Relaxed structures: P42/mnm CoGa3(111) on P6/mmm LaCu2(0001)

1 cell of CoGa3(111) on 4 of LaCu2(0001), with [10-1] along [11-20]; the film is strained by −1.7% and −3.7% in the plane and +2.0% along its normal. The learned potential PET-MAD placed the film on the substrate, for up to three pairs of terminations. DFT then relaxed up to 6 Å on each side of the interface, with the rest of the substrate held and the rest of the film rigid, and the same atoms of each slab alone.

The interface (16 Co, 24 Cu, 48 Ga and 12 La atoms), relaxed in r2SCAN+rVV10:
100
Lattice="8.5666 0 0 -4.2833 7.4189 0 0 0 38.4" pbc="T T F"
La 2.144 3.703 7.152
La 6.427 3.703 7.152
La 0.002 7.413 7.152
La 4.285 7.413 7.152
Cu 2.146 1.233 8.785
Cu 6.429 1.233 8.785
Cu 0.002 2.469 8.788
Cu 4.286 2.469 8.788
Cu 0.004 4.942 8.785
Cu 4.288 4.942 8.785
Cu -2.139 6.179 8.788
Cu 2.144 6.179 8.788
La 2.135 3.703 10.744
La 6.418 3.703 10.744
La -0.007 7.413 10.744
La 4.277 7.413 10.744
Cu 4.273 4.94 12.431
Cu 4.268 2.446 12.535
Cu 6.433 1.231 12.648
Cu -2.105 6.203 12.584
Cu 2.101 6.183 12.577
Cu 2.153 1.228 12.727
Cu 0.008 4.937 12.786
Cu -0.008 2.464 12.909
La 6.226 3.805 14.437
La 2.327 3.782 14.55
La 4.275 7.208 14.451
La 4.389 0.064 14.677
Cu -0.121 2.416 15.482
Cu 0.119 4.857 16.204
Cu 2.119 1.382 16.272
Cu -1.944 6.301 16.627
Cu 6.552 1.306 16.664
Cu 4.41 2.473 16.744
Cu 4.558 5.093 16.68
Cu 2.185 6.287 16.722
Ga 0.163 0.058 17.538
Ga -1.978 3.829 17.511
Ga 0.546 2.8 17.713
Ga 2.76 4.063 17.72
Ga -0.261 5.683 18.506
Ga 2.634 0.586 18.558
Co 4.949 0.393 18.736
Ga 2.316 6.252 19.227
Ga 6.892 1.515 19.264
Ga 4.409 2.584 19.255
Co 0.657 1.301 19.63
Co -0.691 3.641 19.625
Ga 1.608 3.415 20.115
Co 3.575 4.546 20.213
Ga 5.914 4.387 20.468
Ga 4.606 6.651 20.482
Ga 4.782 0.299 21.118
Ga 2.175 1.084 21.337
Ga -0.125 5.084 21.315
Ga -0.496 2.209 21.558
Ga 3.865 3.131 22.138
Ga 2.492 5.444 22.165
Co 4.84 5.278 22.489
Ga -1.774 6.397 23.046
Co 3.556 1.123 23.198
Ga 6.371 3.69 23.195
Co 0.613 6.25 23.185
Ga 4.226 7.394 23.196
Ga 5.912 0.968 23.385
Co -0.708 2.075 23.881
Ga 1.634 1.956 24.151
Ga 0.296 4.201 24.177
Ga 4.577 5.143 24.847
Ga 4.185 2.417 25.029
Ga 2.038 6.141 25.028
Ga -0.508 7.115 25.2
Ga 8.072 0.651 25.875
Ga 6.737 2.906 25.894
Co 0.511 2.774 26.168
Ga 2.453 3.894 26.622
Co 4.804 3.721 26.829
Co 3.474 6.014 26.837
Ga 2 1.155 26.89
Ga -0.15 4.868 26.901
Ga -2.727 5.846 27.085
Co -0.782 6.973 27.554
Ga 4.483 1.692 27.924
Ga 1.564 6.775 27.918
Ga 0.295 2.643 28.476
Ga 6.222 3.605 28.671
Ga 4.096 7.286 28.685
Ga 3.647 4.577 28.861
Ga 2.424 0.452 29.695
Ga -0.542 5.591 29.688
Co 4.766 0.287 29.83
Co 0.415 1.277 30.363
Co -0.835 3.441 30.362
Ga 6.66 1.38 30.563
Ga 4.011 2.251 30.877
Ga 1.807 6.075 30.875
Ga 1.471 3.331 31.025
Co 3.518 4.516 31.139
Ga 5.833 4.284 31.328
Ga 4.472 6.64 31.353

The strained slab of P42/mnm CoGa3(111) alone (16 Co and 48 Ga atoms), relaxed in r2SCAN+rVV10:
64
Lattice="8.5666 0 0 -4.2833 7.4189 0 0 0 28" pbc="T T F"
Ga 0.4 2.687 7.052
Ga -0.098 0.177 7.24
Ga -2.012 3.546 7.22
Ga 4.805 5.239 7.64
Ga 2.517 0.494 8.332
Ga -0.489 5.66 8.334
Co 4.801 0.298 8.582
Ga 4.268 2.561 8.642
Ga 2.201 6.127 8.672
Ga 6.778 1.457 8.942
Co 0.599 1.324 9.312
Ga 1.692 3.435 9.293
Co -0.665 3.574 9.291
Co 3.635 4.571 9.755
Ga 5.942 4.309 10.177
Ga 4.582 6.684 10.189
Ga 4.68 0.235 10.84
Ga 2.146 1.232 11.008
Ga 0.02 4.951 10.998
Ga -0.477 2.207 11.223
Ga 3.869 3.142 11.742
Ga 2.521 5.456 11.761
Co 4.848 5.27 12.151
Ga -1.754 6.401 12.63
Co 3.56 1.117 12.866
Ga 6.374 3.684 12.863
Co 0.617 6.244 12.853
Ga 4.229 7.389 12.863
Ga 5.916 0.963 13.053
Co -0.705 2.069 13.549
Ga 1.637 1.95 13.818
Ga 0.299 4.196 13.845
Ga 4.581 5.138 14.514
Ga 4.188 2.412 14.697
Ga 2.042 6.135 14.696
Ga -0.504 7.11 14.867
Ga 8.076 0.646 15.543
Ga 6.74 2.9 15.561
Co 0.514 2.768 15.836
Ga 2.456 3.889 16.289
Co 4.807 3.715 16.497
Co 3.478 6.008 16.505
Ga 2.003 1.149 16.558
Ga -0.146 4.862 16.568
Ga -2.724 5.84 16.753
Co -0.778 6.968 17.222
Ga 4.487 1.687 17.591
Ga 1.568 6.769 17.586
Ga 0.298 2.638 18.144
Ga 6.226 3.599 18.338
Ga 4.099 7.281 18.352
Ga 3.65 4.572 18.529
Ga 2.428 0.447 19.363
Ga -0.538 5.586 19.355
Co 4.769 0.282 19.497
Co 0.418 1.272 20.031
Co -0.832 3.436 20.03
Ga 6.663 1.374 20.231
Ga 4.014 2.245 20.544
Ga 1.811 6.069 20.543
Ga 1.474 3.325 20.692
Co 3.522 4.51 20.807
Ga 5.836 4.278 20.996
Ga 4.476 6.634 21.021

The interface (16 Co, 24 Cu, 48 Ga and 12 La atoms), relaxed in r2SCAN+rVV10:
100
Lattice="8.5666 0 0 -4.2833 7.4189 0 0 0 38.4" pbc="T T F"
La 2.144 3.703 7.087
La 6.427 3.703 7.087
La 0.002 7.413 7.087
La 4.285 7.413 7.087
Cu 2.146 1.233 8.72
Cu 6.429 1.233 8.72
Cu 0.002 2.469 8.722
Cu 4.286 2.469 8.722
Cu 0.004 4.942 8.72
Cu 4.288 4.942 8.72
Cu -2.139 6.179 8.722
Cu 2.144 6.179 8.722
La 2.135 3.703 10.679
La 6.418 3.703 10.679
La -0.007 7.413 10.679
La 4.277 7.413 10.679
Cu 2.133 1.22 12.448
Cu -0.035 4.949 12.372
Cu -0.081 2.417 12.469
Cu -2.18 6.169 12.486
Cu 2.152 6.248 12.595
Cu 4.336 4.95 12.675
Cu 4.334 2.49 12.836
Cu 6.4 1.233 12.947
La 2.013 3.735 14.069
La -0.238 7.248 14.441
La 0.078 0.037 14.59
La -1.773 3.764 14.753
Cu 4.306 2.652 15.473
Cu 6.085 1.049 16.016
Cu 2.156 5.963 16.075
Cu 4.599 5.099 16.271
Cu 1.105 2.059 16.407
Cu 0.37 4.339 16.75
Cu -2.051 6.408 16.85
Ga 2.774 3.801 17.034
Cu 3.302 1.26 17.289
Ga 0.302 6.627 17.546
Ga 7.13 0.025 17.912
Ga 5.41 2.468 17.897
Co -0.781 2.229 18.067
Ga 1.046 0.587 18.345
Ga -1.474 4.476 18.326
Ga 4.566 5.324 18.94
Co 2.161 5.461 18.938
Ga 1.081 3.251 19.036
Co 3.516 3.182 19.141
Co -2.052 6.387 19.631
Ga 3.269 1.066 19.895
Ga 0.239 5.995 20.067
Ga -0.932 2.146 20.466
Ga 2.85 6.9 20.641
Ga 5.105 3.068 20.722
Ga 2.525 4.185 21
Ga -1.822 4.998 21.54
Ga -3.163 7.318 21.485
Co -0.807 7.147 21.909
Ga 5.449 0.846 22.357
Co 7.817 0.688 22.549
Ga 2.868 1.844 22.578
Co 6.472 2.969 22.598
Ga 0.274 2.825 22.71
Ga 0.7 5.566 22.68
Co 2.216 3.94 23.279
Ga 4.558 3.822 23.548
Ga 3.22 6.066 23.575
Ga -1.065 7.009 24.244
Ga 0.679 0.587 24.426
Ga -1.458 4.283 24.427
Ga 6.7 1.562 24.597
Ga 2.43 2.517 25.273
Ga 1.094 4.771 25.292
Co 3.435 4.639 25.566
Ga -3.193 5.75 26.06
Ga 4.945 3.029 26.193
Co -0.84 5.575 26.249
Ga 2.79 6.746 26.203
Co 2.105 0.461 26.255
Ga 4.462 0.285 26.502
Co 6.438 1.427 26.899
Ga 0.217 1.237 27.375
Ga -1.136 3.559 27.384
Ga 3.204 4.498 27.917
Ga 2.707 1.732 28.115
Ga 0.573 5.45 28.096
Ga -2.013 6.427 28.288
Ga 5.304 2.35 28.787
Ga 2.392 7.4 28.782
Co -0.947 2.109 29.292
Co 3.39 3.086 29.843
Co 2.068 5.375 29.837
Ga 1.014 3.243 29.951
Ga 0.389 0.516 30.434
Ga -1.665 4.063 30.439
Ga 4.368 5.178 30.474
Co -2.183 6.345 30.548
Ga 3.006 1.018 30.81
Ga 0.08 6.086 30.783
Ga 6.58 -0.001 31.396
Ga 5.278 2.264 31.403

The strained slab of P42/mnm CoGa3(111) alone (16 Co and 48 Ga atoms), relaxed in r2SCAN+rVV10:
64
Lattice="8.5666 0 0 -4.2833 7.4189 0 0 0 28" pbc="T T F"
Ga 3.344 1.184 6.996
Ga 0.362 6.392 7.143
Ga 6.965 0.127 7.628
Ga 5.57 2.482 7.621
Ga 0.996 0.663 7.926
Co -0.733 2.223 7.878
Ga 1.282 3.396 7.93
Ga -1.252 4.471 7.998
Ga 4.598 5.306 8.463
Co 3.572 3.165 8.579
Co 2.235 5.49 8.581
Co -2.005 6.422 9.126
Ga 3.248 1.13 9.61
Ga 0.319 6.151 9.681
Ga -0.892 2.133 10.137
Ga 5.098 3.094 10.287
Ga 2.967 6.812 10.299
Ga 2.439 4.059 10.49
Ga -3.125 7.331 11.043
Ga -1.798 5.005 11.058
Co -0.802 7.136 11.529
Ga 5.464 0.845 11.953
Co 7.836 0.68 12.148
Ga 2.867 1.834 12.196
Co 6.479 2.983 12.162
Ga 0.71 5.544 12.246
Ga 0.256 2.805 12.469
Co 2.217 3.927 12.868
Ga 4.559 3.809 13.137
Ga 3.221 6.054 13.164
Ga -1.064 6.996 13.834
Ga 0.68 0.575 14.015
Ga -1.457 4.27 14.016
Ga 6.701 1.549 14.186
Ga 2.431 2.504 14.862
Ga 1.095 4.758 14.881
Co 3.436 4.627 15.155
Ga -3.192 5.737 15.649
Co 2.106 0.449 15.844
Ga 4.946 3.016 15.782
Co -0.839 5.562 15.838
Ga 2.791 6.733 15.793
Ga 4.463 0.272 16.091
Co 6.439 1.414 16.489
Ga 0.218 1.224 16.965
Ga -1.135 3.546 16.973
Ga 3.205 4.485 17.506
Ga 2.708 1.719 17.704
Ga 0.574 5.437 17.685
Ga -2.012 6.414 17.878
Ga 5.305 2.337 18.376
Ga 2.393 7.387 18.371
Co -0.946 2.096 18.881
Co 3.392 3.073 19.432
Co 2.069 5.362 19.426
Ga 1.016 3.23 19.541
Ga 0.39 0.503 20.023
Ga -1.663 4.05 20.028
Ga 4.369 5.165 20.064
Co -2.181 6.332 20.138
Ga 3.007 1.005 20.399
Ga 0.081 6.073 20.372
Ga 5.279 2.251 20.992
Ga 2.298 7.405 20.985

The interface (16 Co, 24 Cu, 48 Ga and 12 La atoms), relaxed in r2SCAN+rVV10:
100
Lattice="8.5666 0 0 -4.2833 7.4189 0 0 0 38.4" pbc="T T F"
La 2.144 3.703 6.918
La 6.427 3.703 6.918
La 0.002 7.413 6.918
La 4.285 7.413 6.918
Cu 2.146 1.233 8.552
Cu 6.429 1.233 8.552
Cu 0.002 2.469 8.554
Cu 4.286 2.469 8.554
Cu 0.004 4.942 8.552
Cu 4.288 4.942 8.552
Cu -2.139 6.179 8.554
Cu 2.144 6.179 8.554
La 2.135 3.703 10.51
La 6.418 3.703 10.51
La -0.007 7.413 10.51
La 4.277 7.413 10.51
Cu 4.277 4.932 12.144
Cu 4.247 2.439 12.264
Cu -2.126 6.185 12.313
Cu 2.097 6.159 12.269
Cu 6.433 1.228 12.379
Cu 2.103 1.246 12.682
Cu -0.001 4.88 12.662
Cu -0.033 2.446 12.795
La 6.147 3.761 14.248
La 4.187 7.125 14.234
La 0.031 7.408 14.259
La 2.393 3.84 14.384
Cu -0.141 2.367 15.362
Cu 2.021 1.273 15.59
Cu 0.006 4.792 15.626
Cu 6.354 1.181 16.085
Cu 4.589 5.102 16.414
Cu -1.805 6.348 16.439
Cu 4.341 2.5 16.537
Cu 2.2 6.204 16.542
Ga -0.098 0.654 17.349
Ga -1.611 3.288 17.327
Co 0.729 2.873 17.593
Ga 2.529 1.294 17.89
Ga 2.746 4.038 17.873
Ga 0.246 5.21 17.934
Co 5.063 3.877 18.524
Co 3.755 6.136 18.521
Ga -2.5 5.965 18.76
Co -0.554 7.086 19.094
Ga 4.74 1.772 19.243
Ga 1.775 6.919 19.246
Ga 0.673 2.845 19.925
Ga 0.074 0.198 20.133
Ga -1.917 3.627 20.122
Ga 3.896 4.713 20.378
Ga 2.658 0.601 20.968
Ga -0.271 5.679 20.961
Co 5.014 0.41 21.308
Ga 6.959 1.53 21.855
Co 0.771 1.383 22.007
Ga 4.417 2.534 21.983
Co -0.562 3.663 22.013
Ga 2.26 6.245 21.984
Ga 1.785 3.499 22.253
Co 3.731 4.618 22.716
Ga -2.479 4.506 22.97
Ga -3.817 6.751 22.997
Ga 4.748 0.274 23.666
Ga 2.209 1.272 23.848
Ga 0.072 4.967 23.848
Ga -0.337 2.246 24.019
Ga 3.96 3.201 24.694
Ga 2.624 5.455 24.713
Co 4.965 5.324 24.987
Ga -1.663 6.434 25.481
Ga 0.025 0.002 25.679
Co 3.639 1.149 25.682
Ga -2.113 3.716 25.679
Co 0.696 6.276 25.669
Ga 5.995 0.995 25.869
Co -0.609 2.111 26.365
Ga 1.73 1.915 26.765
Ga 0.384 4.241 26.764
Ga 4.731 5.191 27.311
Ga 4.24 2.441 27.512
Ga 2.117 6.148 27.495
Ga -0.414 7.159 27.685
Ga -0.372 0.691 28.347
Ga -1.721 3.025 28.35
Co 0.604 2.815 28.707
Co 4.893 3.814 29.218
Co 3.617 6.028 29.218
Ga 2.536 3.932 29.296
Ga -2.581 5.916 29.71
Ga 2.023 1.246 29.77
Ga -0.045 4.83 29.766
Co -0.58 7.078 29.943
Ga 4.671 1.736 30.221
Ga 1.705 6.887 30.199
Ga -0.355 2.254 30.882
Ga 6.259 3.701 31.295
Ga 4.202 7.258 31.299
Ga 3.899 4.71 31.541

The strained slab of P42/mnm CoGa3(111) alone (16 Co and 48 Ga atoms), relaxed in r2SCAN+rVV10:
64
Lattice="8.5666 0 0 -4.2833 7.4189 0 0 0 28" pbc="T T F"
Ga -0.234 0.723 6.973
Ga -1.607 3.144 6.968
Co 0.67 2.831 7.223
Ga 2.718 4.032 7.276
Ga 2.416 1.309 7.397
Ga 0.214 5.108 7.431
Ga -2.437 5.985 7.722
Co 3.806 6.085 7.947
Co 5.041 3.932 7.952
Co -0.563 7.082 8.503
Ga 4.744 1.774 8.578
Ga 1.781 6.895 8.57
Ga 0.563 2.788 9.469
Ga 0.19 0.073 9.607
Ga -1.977 3.793 9.613
Ga 3.894 4.712 9.827
Ga 2.681 0.602 10.414
Ga -0.249 5.687 10.386
Co 5.021 0.408 10.734
Ga 6.964 1.525 11.237
Ga 4.408 2.511 11.422
Ga 2.241 6.238 11.42
Co 0.762 1.359 11.473
Co -0.575 3.659 11.475
Ga 1.762 3.471 11.793
Co 3.711 4.601 12.152
Ga -2.501 4.485 12.428
Ga -3.839 6.73 12.455
Ga 4.726 0.253 13.124
Ga 2.187 1.251 13.306
Ga 0.05 4.946 13.307
Ga -0.359 2.225 13.477
Ga 3.938 3.18 14.152
Ga 2.602 5.435 14.171
Co 4.943 5.303 14.445
Ga -1.685 6.413 14.939
Co 3.618 1.128 15.14
Ga -2.134 3.696 15.137
Co 0.674 6.255 15.127
Ga 4.287 7.4 15.137
Ga 5.974 0.974 15.327
Co -0.631 2.09 15.824
Ga 1.709 1.894 16.223
Ga 0.362 4.22 16.222
Ga 4.71 5.17 16.769
Ga 4.219 2.42 16.971
Ga 2.095 6.127 16.954
Ga -0.436 7.138 17.143
Ga 8.173 0.67 17.805
Ga 6.823 3.005 17.808
Co 0.582 2.794 18.165
Co 4.872 3.793 18.676
Co 3.595 6.007 18.676
Ga 2.515 3.911 18.754
Ga 2.001 1.225 19.228
Ga -0.067 4.809 19.224
Ga -2.603 5.895 19.169
Co -0.602 7.058 19.401
Ga 4.649 1.715 19.679
Ga 1.683 6.867 19.657
Ga -0.376 2.234 20.341
Ga 6.237 3.68 20.753
Ga 4.18 7.237 20.757
Ga 3.878 4.69 20.999
